Relaxed structures from a DFT study of gaseous MoH(CO)5; name: pentacarbonylhydridomolybdenum

They can include metastable forms and fragments. An ion may have rearranged or come apart. Learned potentials proposed many of the starting structures.

The neutral form of MoH(CO)5 (5 C, 1 H, 1 Mo and 5 O atoms, doublet), relaxed in ωB97X-D3(BJ):
12
pbc="F F F"
Mo -0.129 -0.098 0.095
H -1.101 -1.154 -0.896
C 1.135 -1.248 -1.034
O 1.8 -1.926 -1.656
C 1.392 1.269 0.181
O 2.248 2.018 0.132
C -1.64 0.837 1.181
O -2.484 1.341 1.748
C 0.351 -1.427 1.627
O 0.605 -2.175 2.441
C -0.86 0.995 -1.475
O -1.317 1.568 -2.343

The cation of MoH(CO)5 (5 C, 1 H, 1 Mo and 5 O atoms, charge +1, singlet), relaxed in ωB97X-D3(BJ):
12
pbc="F F F"
Mo 0.031 0.359 -0.234
H -0.17 -1.246 -0.595
C 1.463 -0.348 -1.6
O 2.22 -0.757 -2.323
C 1.732 0.912 0.907
O 2.638 1.168 1.519
C -1.391 1.269 1.052
O -2.155 1.713 1.744
C -0.068 -1.037 1.145
O -0.126 -1.833 1.949
C -1.641 0.009 -1.458
O -2.533 -0.21 -2.106

The anion of MoH(CO)5 (5 C, 1 H, 1 Mo and 5 O atoms, charge -1, singlet), relaxed in ωB97X-D3(BJ):
12
pbc="F F F"
Mo -0.092 -0.086 -0.025
H -1.385 -1.307 -0.393
C 1.097 -1.209 -1.227
O 1.747 -1.863 -1.912
C 1.326 1.254 0.374
O 2.153 2.033 0.605
C -1.498 0.832 1.117
O -2.313 1.328 1.758
C 0.371 -1.298 1.537
O 0.607 -2.008 2.408
C -0.795 0.896 -1.657
O -1.218 1.426 -2.585
